Relaxed point defects in ZnHfN2 (P3m1)

Each is one defect in a periodic cell, named by the atoms that it adds and removes. Nearby atoms may have rearranged, and its site needn't be the most stable one. Unless it was free, the lattice is the bulk crystal's, which may come from another functional.

One Hf vacancy (Hf15N32Zn16), relaxed in r2SCAN:
63
Lattice="8.1149 -2.8111 5.2808 8.1149 -2.8111 -5.2808 1.623 8.4333 -5.2808" pbc="T T T"
Hf 11.522 4.653 -8.47
Hf 8.015 4.705 -8.388
N 8.121 2.896 -7.247
N 11.368 2.885 -7.211
N 6.432 5.587 -7.249
Zn 11.314 2.813 -5.271
Zn 14.523 2.762 -5.347
Zn 8.234 2.893 -5.338
Zn 6.487 5.619 -5.312
Zn 8.12 -2.622 -5.199
Zn 6.659 -0.09 -5.199
Zn 9.637 -0.058 -5.197
N 9.871 -1.948 -4.33
N 11.34 0.925 -4.257
N 14.595 0.915 -4.267
N 8.118 1.089 -4.33
N 12.959 3.749 -4.267
N 6.47 3.764 -4.27
N 9.76 3.878 -4.301
N 4.872 6.532 -4.27
N 4.912 0.918 -4.216
N 3.281 3.768 -4.211
N 1.628 6.607 -4.216
Hf 6.545 2.03 -3.189
Hf 4.836 -1.034 -3.108
Hf 11.211 -0.937 -2.879
Hf 14.592 -0.934 -2.874
Hf 9.663 1.744 -2.879
Hf 12.903 1.827 -2.884
Hf 3.29 1.854 -2.862
Hf 1.627 4.733 -2.862
Hf 8.171 4.734 -2.869
Hf 11.356 4.67 -2.874
Hf 4.852 4.675 -2.827
N 3.323 -0.037 -1.967
N 6.499 5.626 -1.958
N 11.321 -2.84 -1.949
N 14.633 -2.792 -1.879
N 12.975 -0.029 -1.937
N 1.663 2.834 -1.883
N 4.937 2.78 -1.93
N 8.07 2.791 -1.949
N 11.331 2.818 -1.937
N 9.873 0.078 -1.825
N 7.426 -2.053 -1.713
N 6.804 -0.976 -1.713
Zn 3.376 0.062 -0.057
Zn 11.31 -2.803 -0.028
Zn 9.749 0.007 0.048
Zn 12.891 0.012 -0.032
Zn 11.325 2.725 -0.032
Zn 4.847 2.769 0.01
Zn 8.097 2.763 -0.028
Zn 8.155 -2.697 0.052
Zn 6.611 -0.023 0.052
N 14.458 -4.771 0.884
N 4.992 0.891 0.98
N 6.476 -1.883 1.12
N 9.768 -1.843 1.062
N 8.157 0.948 1.062
Hf 4.939 -0.913 2.412
Hf 8.17 -0.905 2.441
N 8.144 -2.798 3.402
